Relaxed point defects in HfTaN3 (Pnma)

Each is one defect in a periodic cell, named by the atoms that it adds and removes. Nearby atoms may have rearranged, and its site needn't be the most stable one. Unless it was free, the lattice is the bulk crystal's, which may come from another functional.

Pb in place of one Ta atom (Hf24N72PbTa23, charge -1), loosely relaxed in r2SCAN:
120
Lattice="5.7125 -9.2228 0 5.7125 9.2228 0 0 0 12.0294" pbc="T T T"
Ta 4.264 -3.849 0.602
Ta 4.292 -0.777 0.612
Ta 9.961 -0.766 0.593
Ta 4.293 2.317 0.61
Ta 9.962 2.305 0.596
Ta 4.264 5.386 0.6
N 6.408 -6.848 0.829
N 6.453 -3.852 0.765
N 0.694 -0.837 0.83
N 6.452 -0.771 0.767
N 6.452 2.31 0.767
N 6.453 5.391 0.765
N 8.739 -2.313 1.235
N 8.732 0.767 1.247
N 8.738 3.849 1.236
N 3.061 -2.31 1.252
N 3.113 0.767 1.307
N 3.058 3.847 1.25
Hf 0.889 0.769 2.445
Hf 6.604 -5.383 2.469
Hf 6.625 -2.31 2.453
Hf 6.621 0.769 2.457
Hf 6.623 3.848 2.452
Hf 6.606 6.92 2.468
N 4.878 -6.924 2.624
N 4.904 -3.852 2.606
N 4.919 -0.783 2.618
N 10.59 -0.763 2.622
N 4.919 2.319 2.617
N 4.903 5.389 2.606
N 7.761 -3.841 3.42
N 2.044 -0.766 3.419
N 7.75 -0.771 3.42
N 2.044 2.302 3.418
N 7.75 2.308 3.419
N 7.76 5.376 3.42
Hf 3.756 -5.384 3.57
Hf 3.762 -2.311 3.563
Hf 9.468 -2.302 3.571
Hf 3.772 0.769 3.558
Hf 9.466 0.768 3.567
Hf 3.764 3.847 3.562
N 5.88 -8.455 4.771
N 5.885 -5.377 4.776
N 5.887 -2.312 4.792
N 5.885 0.768 4.788
N 5.887 3.849 4.792
N 5.884 6.913 4.775
N 3.602 -0.776 5.248
N 3.602 2.314 5.249
N 3.598 -3.846 5.254
N 9.295 -0.767 5.258
N 9.295 2.304 5.257
N 3.598 5.383 5.254
Ta 7.111 -6.919 5.398
Ta 7.116 -3.844 5.42
Ta 1.397 -0.767 5.398
Ta 7.11 -0.77 5.424
Ta 7.11 2.307 5.423
Ta 7.115 5.382 5.419
Ta 4.311 -5.381 6.612
Ta 4.314 -2.306 6.605
Ta 4.308 0.768 6.6
Ta 10.012 0.768 6.603
Ta 4.314 3.844 6.606
Ta 4.31 6.918 6.613
N 2.124 0.768 6.73
N 7.826 -5.382 6.768
N 2.113 -2.304 6.769
N 7.825 -2.31 6.778
N 7.819 0.768 6.776
N 7.825 3.845 6.777
N 5.536 -6.912 7.206
N 5.542 -3.851 7.239
N 5.536 -0.769 7.24
N 5.536 2.306 7.239
N 5.542 5.389 7.239
N 5.535 8.449 7.21
Hf 1.931 -0.771 8.417
Hf 1.931 2.309 8.416
Hf 7.666 -3.842 8.461
Hf 7.655 -0.769 8.468
Hf 7.656 2.306 8.467
Hf 7.666 5.378 8.459
N 3.668 -5.389 8.613
N 3.671 -2.331 8.597
N 9.38 -2.296 8.613
N 3.64 0.769 8.606
N 9.365 0.77 8.605
N 3.671 3.87 8.597
N 0.753 0.769 9.268
N 6.528 -5.385 9.424
N 6.52 -2.308 9.422
N 6.509 0.77 9.429
N 6.521 3.846 9.423
N 6.527 6.923 9.422
Hf 4.81 -6.934 9.581
Hf 4.811 -3.858 9.576
Hf 4.776 -0.78 9.587
Hf 10.52 -0.752 9.585
Hf 4.777 2.317 9.583
Hf 4.812 5.395 9.576
N 2.678 -3.849 10.804
N 8.39 -3.834 10.804
N 2.808 -0.911 10.772
N 8.368 -0.769 10.796
N 8.373 2.309 10.798
N 2.81 2.447 10.775
N 4.967 -5.393 11.255
N 4.999 -2.331 11.271
N 4.976 0.769 11.277
N 10.604 0.77 11.262
N 4.999 3.866 11.269
N 4.966 6.928 11.255
Ta 7.165 -5.379 11.434
Ta 1.45 -2.305 11.432
Ta 7.162 -2.311 11.43
Pb 1.563 0.767 11.405
Ta 7.153 0.769 11.43
Ta 7.163 3.849 11.43

Pb in place of one Ta atom (Hf24N72PbTa23, charge +1), loosely relaxed in r2SCAN:
120
Lattice="5.7125 -9.2228 0 5.7125 9.2228 0 0 0 12.0294" pbc="T T T"
N 5.722 -7.955 0.355
Ta 4.313 -3.871 0.617
Ta 4.31 -0.821 0.628
Ta 10.008 -0.774 0.631
Ta 4.327 2.326 0.593
Ta 9.683 2.286 0.64
Ta 4.272 5.396 0.588
N 6.485 -3.835 0.802
N 0.733 -1.044 0.806
N 6.453 -0.768 0.777
N 6.453 2.31 0.773
N 6.451 5.349 0.77
N 8.753 -2.297 1.229
N 2.93 3.815 1.195
N 3.103 -2.323 1.268
N 8.658 0.728 1.312
N 3.06 0.769 1.28
N 8.692 3.918 1.278
Hf 0.87 0.678 2.367
N 4.959 -6.85 2.527
Hf 6.629 -2.27 2.481
Hf 6.627 0.78 2.484
Hf 6.624 3.848 2.46
Hf 6.605 6.879 2.47
Hf 6.622 -5.288 2.556
N 4.917 -3.826 2.628
N 4.916 -0.747 2.623
N 10.609 -0.739 2.635
N 4.901 2.329 2.603
N 4.882 5.376 2.593
N 2.02 2.296 3.344
N 7.77 -3.805 3.443
N 2.028 -0.769 3.411
N 7.769 -0.756 3.444
N 7.769 2.324 3.436
N 7.765 5.376 3.443
Hf 3.767 -5.356 3.59
Hf 3.759 -2.292 3.562
Hf 9.479 -2.277 3.588
Hf 3.736 0.789 3.55
Hf 9.491 0.809 3.601
Hf 3.761 3.849 3.569
N 5.881 -8.443 4.769
N 5.904 -5.352 4.769
N 5.89 -2.286 4.8
N 5.897 0.792 4.803
N 5.89 3.856 4.805
N 5.879 6.921 4.788
N 3.595 -0.753 5.24
N 3.579 2.325 5.217
N 3.607 -3.835 5.266
N 9.31 -0.739 5.273
N 9.329 2.328 5.255
N 3.605 5.401 5.258
Ta 7.104 -6.911 5.37
Ta 7.13 -3.819 5.448
Ta 1.394 -0.755 5.389
Ta 7.114 -0.749 5.444
Ta 7.117 2.324 5.438
Ta 7.117 5.394 5.436
Ta 4.328 -5.363 6.629
Ta 4.322 -2.291 6.589
Ta 4.308 0.782 6.591
Ta 10.032 0.783 6.634
Ta 4.322 3.861 6.599
Ta 4.318 6.933 6.612
N 2.117 0.786 6.742
N 7.834 -5.373 6.758
N 2.119 -2.284 6.769
N 7.831 -2.287 6.784
N 7.84 0.794 6.805
N 7.843 3.855 6.801
N 5.556 -6.897 7.223
N 5.56 -3.833 7.239
N 5.534 -0.747 7.241
N 5.523 2.32 7.237
N 5.548 5.401 7.247
N 5.545 8.469 7.24
Hf 7.664 -3.815 8.447
Hf 1.94 -0.769 8.399
Hf 1.931 2.338 8.393
Hf 7.67 -0.742 8.484
Hf 7.687 2.32 8.48
Hf 7.683 5.388 8.467
N 3.69 -5.382 8.642
N 3.685 -2.329 8.59
N 9.389 -2.279 8.606
N 3.641 0.78 8.615
N 3.67 3.883 8.59
N 9.392 0.793 8.651
N 6.53 -5.353 9.417
N 6.529 -2.283 9.432
N 0.755 0.784 9.365
N 6.512 0.795 9.44
N 6.526 3.858 9.429
N 6.53 6.935 9.427
Hf 4.839 -6.895 9.621
Hf 4.818 -3.833 9.589
Hf 4.797 -0.772 9.566
Hf 10.533 -0.771 9.579
Hf 4.801 2.332 9.553
Hf 4.826 5.403 9.551
N 2.864 -0.997 10.738
N 2.717 -3.88 10.808
N 8.384 -3.789 10.754
N 8.383 -0.736 10.802
N 8.363 2.314 10.83
N 2.834 2.528 10.766
N 4.936 6.879 11.245
N 5.023 -2.339 11.285
Pb 1.873 0.74 11.317
N 4.951 0.777 11.288
N 10.546 0.783 11.341
N 4.987 3.87 11.273
N 5.072 -5.47 11.381
Ta 7.28 -5.24 11.399
Ta 7.118 0.775 11.435
Ta 7.147 3.867 11.43
Ta 7.151 6.88 11.437
Ta 7.155 -2.252 11.456
